Relaxed crystal structures

KNd2NbO6 (C2/m), relaxed in HSE06:
{"group": "C2/m", "cell": {"a": 12.581, "b": 5.711, "c": 8.759, "beta": 105.93}, "sites": [["K", "4i", 0.1154, 0, 0.4798], ["Nd", "4i", 0.1294, 0, 0.9297], ["Nd", "4i", 0.4119, 0, 0.7964], ["Nb", "4i", 0.341, 0, 0.2967], ["O", "4g", 0, 0.2509, 0], ["O", "4i", 0.3255, 0, 0.4977], ["O", "8j", 0.0492, 0.269, 0.7092], ["O", "8j", 0.2358, 0.2323, 0.168]]}

Ba2LuNbO6 (I4/m), relaxed in HSE06:
{"group": "I4/m", "cell": {"a": 5.916, "c": 8.386}, "sites": [["Ba", "4d", 0, 0.5, 0.25], ["Lu", "2a", 0, 0, 0], ["Nb", "2b", 0, 0, 0.5], ["O", "4e", 0, 0, 0.2629], ["O", "8h", 0.2805, 0.2456, 0]]}

LiLu2NbO6 (P21/c), relaxed in HSE06:
{"group": "P2_1/n", "cell": {"a": 5.255, "b": 5.504, "c": 8.092, "beta": 87.21}, "sites": [["Lu", "4e", 0.9638, 0.0651, 0.239], ["Li", "2c", 0, 0.5, 0], ["Nb", "2b", 0.5, 0, 0], ["O", "4e", 0.1496, 0.4246, 0.278], ["O", "4e", 0.6846, 0.2842, 0.0908], ["O", "4e", 0.2056, 0.1965, 0.941]]}

Lu2MgZrO6 (P21/c), relaxed in HSE06:
{"group": "P2_1/n", "cell": {"a": 5.327, "b": 5.601, "c": 7.991, "beta": 88.4}, "sites": [["Lu", "4e", 0.9722, 0.0622, 0.2443], ["Mg", "2c", 0, 0.5, 0], ["Zr", "2b", 0.5, 0, 0], ["O", "4e", 0.1406, 0.435, 0.2559], ["O", "4e", 0.6955, 0.3011, 0.0799], ["O", "4e", 0.1914, 0.1961, 0.9326]]}

LiLu2NbO6 (R3), relaxed in HSE06:
{"group": "R3", "cell": {"a": 5.473, "c": 14.26}, "sites": [["Lu", "3a", 0, 0, 0.36], ["Lu", "3a", 0, 0, 0.6414], ["Nb", "3a", 0, 0, 0.147], ["Li", "3a", 0, 0, 0.8726], ["O", "9b", 0.2721, -0.0156, 0.2418], ["O", "9b", 0.6569, 0.9538, 0.7453]]}

NaLu2NbO6 (Pnnm), relaxed in HSE06:
{"group": "Pnnm", "cell": {"a": 5.429, "b": 5.592, "c": 8.824}, "sites": [["Na", "2a", 0, 0, 0], ["Lu", "4f", 0, 0.5, 0.2057], ["Nb", "2b", 0, 0, 0.5], ["O", "4g", 0.1878, 0.3313, 0], ["O", "8h", 0.154, 0.2084, 0.3403]]}

Lu2AgNbO6 (Pnnm), relaxed in HSE06:
{"group": "Pnnm", "cell": {"a": 5.446, "b": 5.588, "c": 8.87}, "sites": [["Ag", "2a", 0, 0, 0], ["Lu", "4f", 0, 0.5, 0.208], ["Nb", "2b", 0, 0, 0.5], ["O", "4g", 0.1856, 0.331, 0], ["O", "8h", 0.1498, 0.2044, 0.3399]]}

RbLu2NbO6 (C2/m), relaxed in HSE06:
{"group": "C2/m", "cell": {"a": 12.404, "b": 5.555, "c": 8.465, "beta": 106.58}, "sites": [["Rb", "4i", 0.119, 0, 0.473], ["Lu", "4i", 0.1237, 0, 0.9398], ["Lu", "4i", 0.4179, 0, 0.8039], ["Nb", "4i", 0.3378, 0, 0.2909], ["O", "4g", 0, 0.2479, 0], ["O", "4i", 0.3397, 0, 0.5085], ["O", "8j", 0.0536, 0.2664, 0.7276], ["O", "8j", 0.2257, 0.2374, 0.1663]]}
